Computed properties of K4HI3 (P4/mmm)

K4HI3 was built from Rb4HCl3 (P4/mmm; itself a randomly generated crystal) by replacing Cl by Br, then replacing Rb by K, then replacing Br by I.

VASP relaxed the cell in PBEsol, with PBE PAW potentials (H, K_sv, I), a 520 eV cutoff, Gaussian smearing of 0.02 eV. That geometry also served for the hybrid PBE0@PBE (GPAW). A copy was also relaxed with the machine-learned potential SevenNet-0.

Computing times, on virtual CPUs of a shared server
Method | k-points | One run
PBEsol (VASP) | 6×6×2 | not given
r2SCAN (GPAW) | 6×6×2 | 5 min on 2 CPUs
PBE0@PBE (GPAW) | 3×3×1 | 47 s on 2 CPUs
SevenNet-0 | n/a | under 1 s on 1 CPU
One run is the wall time to compute the 8-atom cell from scratch, at fixed geometry with those k-points, plus any analysis of its bands, orbitals and charges, which differs between methods.

A machine-learned potential finds that this structure, once disturbed, distorts and gains at least 18 meV per atom. The PBE0@PBE k-mesh misses a band edge, which was reached by a step of 0.37 eV along the PBEsol bands. Spin-orbit coupling is left out of the properties listed below, though the crystal holds I. The formation energy's elemental references include the I2 molecule.

Method | Band gap (eV) | Formation energy (eV/atom) | Volume per atom (Å³) | Bulk modulus (GPa)
PBEsol | 3.10 | −1.212 | 39.78 | 12
PBE0@PBE | 4.94 | n/a | n/a | n/a
SevenNet-0 | n/a | −1.197 | 43.68 | n/a

In PBEsol the gap is indirect; the valence edge is mainly H s; the conduction edge is mainly I s and K s.

At 0 K, PBEsol finds it unstable, with imaginary vibration at the zone centre (down to 118i cm⁻¹).

The crystal is tetragonal (P4/mmm). Its primitive cell in extended XYZ format, in Å:
8
Lattice="-4.8588 0 0 0 -4.8588 0 0 0 13.4801" pbc="T T T"
H -2.429 -2.429 6.74
I 0 0 3.43
I 0 0 10.05
I -2.429 -2.429 0
K -2.429 -2.429 9.74
K 0 0 6.74
K -2.429 -2.429 3.74
K 0 0 0